Relaxed structures from a DFT study of an O vacancy near the interface of amorphous Al2O3 on amorphous In3GaZn2O8

They can include metastable forms and reference structures, such as a clean host or a free molecule. Learned potentials proposed many of the starting structures, and made any amorphous part.

A periodic cell (Al52Ga10In30O157Zn20), relaxed in HSE06:
269
Lattice="11 0 0 0 11 0 0 0 26.1985" pbc="T T T"
O 7.51 9.431 0.242
O 0.341 10.114 0.19
In 8.311 3.491 0.292
In 2.546 3.78 0.583
O 5.581 7.111 0.599
Zn 3.541 0.395 0.744
Zn 6.86 0.169 0.839
Ga 5.733 5.227 1.04
O 9.234 5.176 0.998
In 3.507 7.457 1.059
In 9.354 9.129 1.106
O 5.941 3.166 1.152
O 1.348 7.747 1.164
O 3.854 5.217 1.395
In 0.076 6.065 1.381
Zn 0.032 2.535 1.534
O 9.175 2.284 1.72
O 3.244 9.72 1.694
O 3.269 2.091 1.891
Zn 1.311 9.735 1.93
O 1.032 4.043 2.261
O 9.332 7.532 2.437
O 5.797 0.117 2.475
O 0.822 0.874 2.512
O 8.764 10.562 2.562
Zn 8.412 5.732 2.667
In 5.289 2.137 2.799
O 6.472 5.632 2.782
O 3.949 7.306 3.109
Ga 10.279 0.201 3.381
Ga 2.289 1.609 3.424
Zn 4.121 5.216 3.385
Zn 8.823 2.763 3.534
In 4.273 9.548 3.487
O 0.482 6.558 3.567
O 0.134 9.514 3.564
O 7.105 2.006 3.937
O 9.381 4.544 4.003
Zn 2.247 7.159 4.089
Ga 10.102 7.771 4.126
O 3.507 0.454 4.237
O 4.654 3.533 4.237
In 7.23 10.726 4.181
In 0.607 4.505 4.287
O 6.078 8.969 4.25
O 9.953 1.475 4.615
In 6.383 6.938 4.586
O 1.726 2.643 4.834
O 2.648 5.369 4.791
O 2.812 8.784 5.011
O 8.47 7.195 5.057
Zn 1.063 9.577 5.299
In 6.305 2.944 5.616
O 6.78 5.058 5.704
O 8.658 10.195 5.748
O 6.243 0.552 5.939
O 10.788 8.168 5.877
Zn 4.245 0.592 6.015
In 8.909 5.082 6.027
In 3.174 3.909 6.08
O 0.042 4.945 6.236
O 5.169 7.032 6.354
In 9.136 1.079 6.518
Zn 1.131 1.68 6.487
O 4.555 2.442 6.705
O 8.129 3.02 6.7
In 3.696 8.282 6.836
O 1.19 10.72 6.799
Zn 0.333 6.644 7.045
In 8.817 8.447 6.963
Zn 5.849 5.517 7.382
O 4.209 10.191 7.446
O 10.602 1.972 7.563
O 2.072 3.011 7.603
O 9.302 6.474 7.633
O 1.835 7.848 7.828
In 6.415 10.741 7.855
O 4.195 4.794 8.155
O 7.143 8.851 8.222
Ga 0.875 9.556 8.158
O 8.175 0.783 8.402
In 3.848 2.675 8.712
O 10.171 9.116 8.711
In 7.969 2.934 8.821
O 6.881 4.785 8.923
In 0.395 3.021 9.12
O 5.358 1.022 9.191
Zn 8.649 5.719 9.3
In 3.78 10.576 9.555
O 9.574 4.011 9.659
O 2.697 1.3 9.807
O 1.76 9.735 9.78
Zn 2.171 7.688 9.858
O 4.585 8.801 10.101
In 4.844 5.242 10.156
O 1.797 3.876 10.321
In 6.693 8.434 10.309
In 8.929 0.186 10.36
O 10.575 1.411 10.427
Ga 10.169 8.178 10.384
O 8.552 7.274 10.473
O 0.499 6.968 10.601
O 4.541 3.241 10.661
Zn 1.171 0.401 10.785
O 7.8 2.097 10.769
O 3.191 6.436 10.895
O 7.186 10.348 10.95
Zn 5.905 1.796 10.975
O 6.004 6.565 11.175
Ga 2.827 2.848 11.537
O 10.075 9.622 11.56
In 9.291 3.026 11.845
In 1.414 5.42 11.823
In 4.261 7.838 12.14
Zn 7.834 6.396 12.166
O 1.978 1.378 12.285
O 10.952 3.958 12.418
O 8.029 4.567 12.629
O 5.346 1.252 12.728
O 6.092 8.626 12.701
Zn 6.197 10.54 12.731
O 2.925 4.213 12.755
O 9.968 1.473 13.334
Ga 9.954 9.006 13.325
O 8.635 7.681 13.447
In 2.451 9.557 13.455
Ga 0.797 1.472 13.668
O 0.626 8.397 13.808
O 0.835 5.726 13.936
Zn 4.059 5.069 14.01
O 3.753 7.019 13.973
Al 10.99 4.232 14.147
Ga 5.815 2.179 14.221
O 5.696 4.017 14.187
Al 7.569 4.232 14.296
O 7.645 2.443 14.524
O 1.324 10.962 14.547
In 7.038 8.408 14.583
O 6.547 10.441 14.683
O 0.945 2.909 14.791
O 9.469 9.969 14.846
O 9.468 4.49 15.018
Al 0.735 7.087 14.967
In 9.094 1.086 15.238
O 7.315 5.686 15.404
O 2.994 9.213 15.562
Al 3.66 7.509 15.789
O 5.233 1.554 15.904
O 10.19 7.222 15.875
Al 9.002 5.912 16.002
O 5.631 7.623 15.976
O 4.085 5.674 16.072
O 1.944 6.765 16.168
Al 1.816 10.425 16.192
Al 6.175 0.057 16.262
Al 9.753 8.942 16.282
O 2.952 3.428 16.445
Al 5.795 5.785 16.449
Al 1.24 2.595 16.558
O 8.074 8.463 16.618
O 10.376 2.021 16.717
Al 2.443 5.114 16.722
O 7.82 0.399 16.834
O 2.011 1.034 16.878
O 0.299 9.639 16.927
Al 4.524 2.829 16.97
O 0.604 4.264 17.127
O 5.777 4.097 17.26
O 5.5 9.835 17.361
Al 9.808 3.532 17.46
Al 6.548 8.255 17.485
O 8.903 5.104 17.572
O 8.071 2.84 17.913
O 3.858 7.727 17.866
O 6.642 6.366 17.995
Al 7.287 4.399 18.152
O 2.604 10.183 18.2
Al 4.112 9.368 18.337
Al 7.918 1.186 18.392
O 4.21 1.927 18.441
O 2.522 5.284 18.479
Al 0.837 9.567 18.649
Al 2.531 1.054 18.68
O 1.425 2.511 18.807
Al 2.712 6.943 18.936
Al 1.086 4.336 19.069
O 6.478 0.561 19.229
O 1.316 7.955 19.175
O 6.809 8.528 19.248
O 10.202 3.454 19.268
O 10.153 9.055 19.289
O 9.333 0.838 19.401
Al 10.894 1.803 19.541
O 0.026 5.71 19.532
O 0.794 0.151 19.557
Al 7.208 6.8 19.693
O 7.492 4.706 19.912
Al 10.66 7.409 19.93
Al 5.042 1.49 19.955
Al 9.421 5.016 20.018
O 8.91 6.789 20.064
O 4.535 9.349 20.148
Al 6.377 9.969 20.312
Al 9.476 10.306 20.279
O 3.338 0.828 20.405
O 3.443 6.768 20.534
O 5.86 2.821 20.941
O 1.854 4.27 20.88
O 5.929 6.383 20.876
O 7.97 10.168 21.101
O 0.443 1.859 21.283
Al 6.102 4.632 21.297
Al 4.817 7.755 21.276
Al 0.946 0.149 21.435
O 5.544 0.34 21.435
Al 3.773 10.44 21.5
Al 2.941 5.471 21.6
O 0.137 7.411 21.649
O 2.062 9.795 21.579
O 9.746 4.66 21.741
O 10.409 10.371 21.749
O 6.161 8.754 21.974
Al 1.386 3.064 22.064
O 4.352 4.557 22.202
Al 6.411 1.698 22.253
Al 1.69 8.125 22.396
Al 0.145 5.742 22.543
O 3.628 8.264 22.573
O 8.1 2.134 22.701
Al 7.564 9.482 22.664
O 7.135 4.757 22.822
O 1.925 6.296 22.773
Al 8.695 3.862 22.904
O 2.765 2.366 22.977
O 0.689 4.043 23.29
O 3.934 10.872 23.33
Al 10.471 9.979 23.445
O 0.968 0.382 23.463
Al 4.119 3.373 23.499
O 8.998 8.851 23.49
O 5.556 2.336 23.687
O 7.024 10.95 23.65
Al 2.604 0.841 23.876
O 0.736 8.769 23.883
O 10.158 5.949 23.995
O 5.02 6.407 24.094
Al 8.318 1.188 24.231
Al 6.553 5.698 24.227
Al 4.119 7.853 24.194
Al 5.363 10.735 24.365
Al 9.311 7.362 24.469
O 9.773 0.274 24.568
O 9.269 3.516 24.552
O 7.588 7.045 24.814
O 5.353 9.036 24.819
Al 10.97 4.083 24.873
Al 0.456 0.695 25.338
O 3.996 3.383 25.278
O 2.802 8.024 25.342
O 2.279 0.751 25.56
Al 5.658 2.563 25.599
O 6.575 4.555 25.581
Al 1.002 8.432 25.643
O 7.424 1.741 25.657
O 5.155 0.723 25.835
O 0.328 2.44 25.784
Al 6.542 8.138 25.782
O 10.233 7.821 25.897
O 1.03 5.006 25.968

A periodic cell (Al104Ga20In60O315Zn40, charge +2), relaxed in HSE06:
539
Lattice="11 11 0 -11 11 0 0 0 26.1985" pbc="T T T"
O -3.482 9.452 0.236
O 0.318 10.059 0.186
O 0.344 21.084 0.237
O 7.522 9.452 0.274
In -2.71 14.52 0.31
In -2.74 3.482 0.409
In 2.579 3.764 0.633
O -5.461 7.152 0.635
O 5.563 7.157 0.592
In 2.567 14.768 0.634
Zn 3.573 11.369 0.746
Zn -4.084 11.206 0.839
Zn 6.859 11.199 0.784
Zn -7.413 11.348 0.779
O -1.77 5.152 1.01
In 3.492 7.449 1.045
O -1.753 16.168 1.04
Ga -5.247 16.275 1.028
Ga -5.265 5.269 1.052
O 1.336 7.713 1.133
In -1.627 9.104 1.054
O -5.018 14.2 1.13
In 3.475 18.464 1.105
In -1.642 20.091 1.125
O 5.986 14.177 1.171
O 1.322 18.718 1.168
O 3.876 5.221 1.397
In 0.077 6.034 1.363
O 3.865 16.212 1.43
In 0.091 17.032 1.428
Zn 0.076 2.462 1.6
Zn 0.036 13.476 1.568
O -1.784 2.232 1.737
O 3.255 9.689 1.685
O -1.831 13.282 1.707
O -7.726 9.678 1.757
Zn 1.325 9.726 1.917
O -7.695 13.052 1.921
O 3.297 13.059 1.911
Zn -9.662 9.682 1.963
O 1.066 4.012 2.259
O 1.05 14.983 2.293
O -1.579 7.501 2.378
O -2.192 10.536 2.532
O 5.825 11.091 2.454
O -5.168 11.152 2.457
O 0.841 11.82 2.525
O -1.582 18.495 2.465
O 8.844 10.481 2.646
O -10.123 11.833 2.562
Zn -2.538 5.718 2.702
Zn -2.555 16.716 2.71
O -4.478 5.643 2.762
In 5.324 13.108 2.79
In -5.644 13.163 2.776
O -4.497 16.656 2.776
O 3.955 7.285 3.096
O -7.07 7.27 3.168
Zn 4.169 5.205 3.399
Ga -0.714 11.147 3.42
Ga 10.366 11.12 3.44
Ga 2.311 12.556 3.433
Zn 4.106 16.174 3.414
In 4.316 9.502 3.459
Ga -8.644 12.562 3.475
Zn -2.137 13.75 3.528
Zn -2.117 2.693 3.562
O 0.525 6.519 3.569
In -6.748 9.467 3.59
O 0.181 9.472 3.572
O 0.559 17.52 3.636
O 0.242 20.459 3.646
O 7.149 12.952 3.925
O -1.552 4.486 4
O -3.844 12.991 3.958
O -1.576 15.521 4.043
Zn 2.282 7.12 4.09
Ga -0.827 7.766 4.079
In -3.762 10.726 4.149
O 6.117 8.927 4.235
O -4.869 8.953 4.191
In 7.273 10.681 4.168
O 3.502 11.373 4.245
O -6.29 14.527 4.204
O 4.696 14.495 4.236
Ga -0.823 18.73 4.162
In 0.665 4.469 4.287
O -7.506 11.357 4.313
In 0.636 15.457 4.321
Zn 2.314 18.116 4.295
In -4.592 6.925 4.535
O -1.006 1.404 4.646
In 6.449 6.909 4.604
O -0.966 12.491 4.604
O 2.688 5.342 4.833
O 2.665 16.278 4.837
O 1.76 2.612 4.873
O 1.774 13.583 4.868
O -2.465 7.163 4.978
O 2.856 8.738 5.02
O -2.476 18.151 5.087
O -8.066 8.713 5.237
Zn 1.12 9.559 5.289
Zn 1.176 20.502 5.393
O -4.13 5.01 5.632
O -2.201 10.189 5.582
In -4.685 13.895 5.633
In 6.342 13.902 5.583
O -4.174 16.012 5.719
O -0.16 8.155 5.88
O 8.609 10.142 5.859
O 6.235 11.477 5.9
O -0.177 19.115 5.921
In -2.029 5.035 6.005
O -4.668 11.514 5.99
Zn 4.262 11.498 6.006
Zn -6.689 11.53 6.056
In 3.187 14.827 6.125
In -2.052 16.005 6.073
In 3.154 3.896 6.159
O 0.104 4.908 6.249
O -5.777 6.993 6.28
O 0.097 15.841 6.308
O 5.233 7.016 6.371
Zn 1.164 1.635 6.53
In 9.228 12.009 6.546
In -1.865 12.065 6.467
Zn 1.162 12.593 6.472
O -6.476 13.414 6.623
O -2.864 2.952 6.695
O 4.599 13.355 6.67
In 3.733 8.238 6.815
In -2.16 8.437 6.798
O 1.353 10.652 6.818
O -2.859 13.964 6.754
O -9.94 10.694 6.867
Zn 0.37 6.622 7.011
In -2.121 19.364 7.001
In -7.11 8.265 7.123
Zn 0.392 17.571 7.062
Zn -5.093 5.49 7.263
Zn -5.124 16.477 7.37
O -0.407 2.122 7.509
O 4.292 10.113 7.517
O -1.646 6.486 7.596
O -6.711 10.3 7.614
O -0.348 12.844 7.566
O 2.136 2.886 7.713
O 2.162 13.81 7.7
O -1.656 17.388 7.679
In 6.532 10.666 7.774
O 1.883 7.792 7.86
O 1.807 18.764 7.853
O -3.805 8.793 8.015
In -4.592 10.79 8.001
O 4.224 15.713 8.026
O 4.214 4.747 8.143
Ga 0.976 9.513 8.169
Ga 0.92 20.458 8.205
O 7.181 8.776 8.277
O -2.655 11.561 8.381
O 8.246 11.725 8.421
In -7.01 13.578 8.71
In 4.004 13.575 8.669
O -4.092 4.79 8.848
O -0.731 9.2 8.809
In 8.051 13.898 8.787
O -0.806 20.063 8.771
O -5.06 12.728 8.913
In -3.225 13.776 8.858
O -4.126 15.797 8.962
In 0.428 3.033 9.122
In 0.385 13.991 9.084
Zn -2.324 5.698 9.227
O -6.652 8.019 9.239
O 5.45 11.969 9.173
Zn -2.329 16.601 9.319
In 3.946 10.53 9.61
O -1.4 4.017 9.683
O -1.53 14.812 9.681
O -9.199 9.673 9.815
O 1.951 9.722 9.756
Zn 2.338 18.487 9.812
Zn 2.225 7.605 9.852
In -4.444 8.232 9.914
In -7.099 10.147 9.872
In 4.872 16.312 9.946
O -7.822 12.108 9.964
In 4.973 5.145 10.124
O -4.989 10.234 10.18
In -1.742 11.113 10.159
O 2.972 12.332 10.237
O -0.276 1.34 10.338
In 6.824 8.391 10.346
In 9.069 11.126 10.347
O 1.812 14.851 10.311
O 1.85 3.773 10.383
O -2.483 7.267 10.402
Ga -0.841 8.114 10.362
O 4.678 8.823 10.396
O -0.155 12.377 10.445
Ga -0.727 19.089 10.399
O -2.35 18.168 10.52
O 4.728 14.325 10.553
O 0.629 17.906 10.636
O 0.547 6.99 10.666
Zn -9.614 11.437 10.658
O 7.89 13.057 10.741
O -6.365 14.216 10.734
Zn 1.337 11.292 10.817
O 3.254 6.372 10.911
Zn -5.039 12.604 10.932
O -3.041 12.669 10.867
O 7.319 10.298 10.996
Zn 6.006 12.795 10.96
O -4.96 6.55 11.09
O 3.265 17.242 11.092
O 6.091 6.499 11.207
Ga 3.054 13.875 11.34
O -1.15 9.575 11.527
Ga -8.025 13.764 11.554
O -0.877 20.54 11.568
In 1.467 5.345 11.821
In -1.736 13.916 11.849
In -1.738 3.074 11.86
In 1.433 16.316 11.853
O -7.299 9.511 12.009
Zn -3.137 6.444 12.145
In 4.49 7.557 12.161
Zn -3.035 17.298 12.204
In -6.507 7.474 12.303
O -8.976 12.342 12.276
O -0.107 4.055 12.424
O -0.157 15.029 12.392
O -3.047 4.59 12.605
O 1.983 11.337 12.606
O -3.052 15.443 12.59
O -4.778 8.558 12.715
Zn 6.286 10.509 12.691
O -5.678 12.207 12.703
O 5.372 12.205 12.676
O 2.954 4.158 12.783
O 6.145 8.594 12.788
Zn -5.529 10.326 12.835
O 2.841 14.845 12.823
O -1.022 1.464 13.288
Ga -1.13 9.003 13.321
O -1.014 12.381 13.303
Ga -1.032 19.958 13.311
O -2.334 7.611 13.497
O -2.319 18.612 13.483
Ga 0.805 1.437 13.607
O 0.57 8.416 13.733
In -8.566 9.409 13.655
Ga 0.767 12.243 13.703
In 2.283 9.659 13.83
O 0.64 19.305 13.764
O 3.407 7.893 13.853
O 0.943 5.697 13.997
O 0.99 16.584 14.044
O 3.408 18.498 14.004
Al -0.021 15.166 14.123
Al -0.009 4.251 14.158
Ga -5.096 13.002 14.228
Ga 5.878 13.057 14.213
O -5.314 14.846 14.249
O 5.647 14.894 14.182
Al -3.495 4.226 14.269
Al -3.476 15.167 14.282
Zn 3.849 4.401 14.378
Zn 3.781 15.355 14.38
O -9.672 10.941 14.547
O -3.297 13.378 14.507
O 7.682 13.436 14.476
In -3.892 8.515 14.62
In 7.129 8.474 14.617
O 0.958 2.894 14.72
O -4.67 10.456 14.703
O 6.582 10.522 14.675
O 0.954 13.8 14.672
O 9.476 9.936 14.821
Al 0.704 7.112 14.927
O -1.649 9.912 14.864
O 1.004 10.943 14.946
O -1.541 4.524 14.996
O -1.546 15.493 14.953
Al 0.756 18.023 14.967
In -1.873 12.048 15.248
In 9.112 12.075 15.209
O -3.724 16.696 15.322
O -3.738 5.682 15.355
O -7.957 9.359 15.711
O 4.043 5.842 15.792
Al 3.628 7.716 15.824
O 3.02 9.463 15.813
O -0.807 18.222 15.841
Al -2.045 5.959 15.947
O -0.817 7.252 15.856
Al -7.375 7.608 15.855
O -5.398 7.657 15.946
O 5.61 7.713 15.938
O 5.243 12.55 15.925
O 4.029 16.737 15.889
Al -2.024 16.923 15.917
O -5.756 12.564 15.954
O 1.931 6.94 16.146
O 3.016 14.496 16.239
O 1.913 17.853 16.246
O 3.034 3.57 16.251
Al -9.184 10.522 16.257
Al -4.864 11.054 16.328
Al 6.201 11.073 16.291
Al -1.221 19.946 16.293
Al -5.256 5.829 16.383
Al 5.756 5.875 16.361
Al -1.262 8.947 16.353
Al 1.195 13.613 16.446
Al 1.214 2.657 16.493
Al 1.751 10.528 16.496
O -2.947 8.434 16.646
O 8.08 8.493 16.618
O -0.622 2.088 16.654
Al 2.373 5.24 16.651
O -0.632 13.074 16.668
Al 2.378 16.162 16.706
O -3.183 11.382 16.829
O 7.856 11.419 16.831
O -8.949 12.153 16.856
O 0.289 20.71 16.935
O 0.658 4.341 17.01
O 2.044 12.185 16.999
Al 4.533 13.842 16.969
Al -6.46 13.882 16.952
O 0.665 15.264 17.041
O 0.219 9.671 17.095
O -5.282 15.215 17.203
O 5.727 15.157 17.203
Al -1.247 3.576 17.396
O -5.517 9.826 17.406
O 5.494 9.867 17.374
Al -1.237 14.549 17.45
O -2.127 5.156 17.519
Al -4.496 8.246 17.506
Al 6.539 8.295 17.494
O -2.119 16.127 17.488
O 3.828 7.787 17.849
O 8.029 13.892 17.849
O -7.155 7.743 17.866
O -2.99 13.877 17.856
O -4.378 17.429 17.94
O -4.41 6.383 17.97
Al -3.755 4.463 18.111
Al -3.745 15.469 18.098
O -8.417 10.268 18.199
Al -6.933 9.398 18.347
Al 4.072 9.44 18.333
O 2.542 10.271 18.294
O 2.531 5.348 18.407
Al -3.109 12.224 18.376
Al 7.911 12.244 18.381
O -6.812 13.057 18.448
O 4.2 13.056 18.489
O 2.544 16.286 18.458
Al -8.472 12.141 18.695
Al 0.828 20.625 18.669
O 1.419 2.593 18.776
Al 0.788 9.611 18.812
Al 2.532 12.189 18.793
Al 2.694 17.955 18.945
Al 2.705 6.99 18.954
O 1.406 13.588 18.959
Al 1.099 4.398 19.05
Al 1.111 15.375 19.126
O 1.317 19 19.148
O -0.806 3.503 19.174
O 1.313 7.994 19.239
O 6.8 8.563 19.247
O -4.565 11.604 19.177
O 6.456 11.624 19.187
O -0.844 14.496 19.229
O -4.216 8.53 19.26
O -0.846 20.108 19.287
O -0.875 9.085 19.397
O -1.705 11.905 19.411
O 9.331 11.903 19.379
Al -0.112 1.868 19.532
O 0.017 5.758 19.46
O -10.209 11.225 19.547
O 0.023 16.748 19.467
Al -0.143 12.87 19.629
Al -3.816 6.799 19.701
O 0.725 11.215 19.659
Al -3.796 17.831 19.679
O -3.529 4.752 19.871
O -3.522 15.776 19.856
Al -0.339 18.449 19.911
Al -1.587 5.036 19.963
O -2.107 6.798 20.047
Al -0.372 7.427 19.959
Al -5.956 12.56 19.952
Al 5.068 12.565 19.997
Al -1.584 16.056 20.002
O -2.085 17.826 20.026
O -6.497 9.386 20.141
O 4.507 9.398 20.133
Al -4.653 9.999 20.294
Al 6.357 10.021 20.301
Al -1.547 10.384 20.319
Al 9.47 10.369 20.267
O -7.659 11.895 20.386
O 3.345 11.909 20.438
O 3.446 6.788 20.536
O 3.414 17.796 20.545
O 1.841 4.329 20.878
O -5.094 6.405 20.889
O 5.931 6.429 20.873
O -5.119 13.873 20.939
O 1.823 15.354 20.933
O 5.896 13.857 20.99
O -3.07 10.218 21.089
O 7.957 10.235 21.066
O 0.445 1.922 21.262
Al -6.207 7.786 21.287
Al 4.818 7.801 21.281
Al -4.893 15.679 21.307
Al 6.112 15.655 21.334
O -5.455 11.399 21.403
O 5.551 11.39 21.411
O 0.381 12.928 21.368
Al -7.23 10.502 21.483
Al 3.758 10.494 21.5
Al -10.061 11.209 21.453
O -1.188 4.637 21.643
Al 2.934 5.515 21.629
O -8.941 9.848 21.557
O 2.031 9.848 21.581
Al 0.892 11.21 21.551
O 0.155 18.445 21.616
O 0.106 7.423 21.668
O 10.397 10.434 21.74
O -1.224 15.661 21.696
Al 2.932 16.532 21.667
O -0.654 10.431 21.814
O -4.878 8.803 21.966
O 6.146 8.829 21.96
Al 1.373 3.117 22.069
Al 1.364 14.127 22.109
O 4.348 4.594 22.211
O 4.341 15.592 22.228
Al -4.569 12.739 22.257
Al 6.488 12.704 22.316
Al 1.67 8.158 22.395
Al 1.674 19.178 22.402
Al 0.093 5.749 22.534
O -7.398 8.286 22.585
O 3.604 8.296 22.561
Al 0.118 16.79 22.559
Al -3.477 9.528 22.654
Al 7.538 9.604 22.654
O -2.886 13.204 22.712
O 8.146 13.299 22.704
O -3.843 4.856 22.845
O 1.878 6.313 22.79
O -3.847 15.818 22.818
O 1.894 17.35 22.826
Al -2.261 14.958 22.942
Al -2.206 4.091 22.988
O -8.249 13.422 22.997
O 2.742 13.418 23.016
O 0.634 4.053 23.322
O -7.047 10.921 23.296
O 3.938 10.925 23.316
O 0.663 15.098 23.34
O -10.012 11.434 23.436
Al -0.565 21.035 23.437
O -2.069 8.841 23.48
Al -0.607 9.94 23.474
O 0.979 11.419 23.48
Al -6.877 14.41 23.512
Al 4.119 14.404 23.523
O -2.044 19.945 23.482
O -3.983 11.004 23.631
O 7.014 11.102 23.577
O -5.441 13.378 23.683
O 5.56 13.386 23.703
O -1.196 5.848 23.797
O 0.713 8.788 23.87
Al -8.378 11.87 23.875
Al 2.614 11.878 23.902
O -1.027 17.011 23.864
O 0.708 19.827 23.88
O -6.042 6.421 24.124
O 5.014 6.465 24.062
Al -6.92 7.881 24.215
Al 4.127 7.919 24.185
Al -2.655 12.245 24.227
Al -4.448 16.764 24.219
Al -4.5 5.736 24.251
Al 5.387 10.818 24.335
Al 8.514 12.498 24.267
Al -1.796 7.332 24.438
Al -5.639 10.767 24.361
Al -1.745 18.44 24.436
O -1.677 3.346 24.61
O -1.237 11.259 24.584
O 9.815 11.337 24.585
O -1.7 14.5 24.584
O -5.676 9.069 24.824
O 5.361 9.111 24.803
O -3.449 18.122 24.815
Al 0.053 3.845 24.948
O -3.49 7.079 24.864
Al 0.017 14.939 24.941
O 2.796 8.041 25.323
Al 0.467 11.634 25.341
O -7.005 14.386 25.293
O 3.989 14.391 25.307
Al 0.515 0.608 25.371
O 2.771 19.045 25.367
O -4.442 4.578 25.593
Al 0.993 8.401 25.619
O -8.667 11.622 25.551
O 2.288 11.682 25.578
O -3.57 12.766 25.65
Al -5.339 13.565 25.594
Al 5.671 13.6 25.599
O -4.414 15.623 25.574
Al 0.976 19.427 25.643
O 7.436 12.779 25.667
O -0.769 7.75 25.805
Al -4.506 8.186 25.82
Al 6.524 8.2 25.789
O -5.836 11.745 25.833
O 5.165 11.762 25.832
O 0.355 13.362 25.814
O 0.451 2.336 25.853
O -0.789 18.83 25.862
O 1.004 4.94 25.957
O 1.01 15.952 26.003
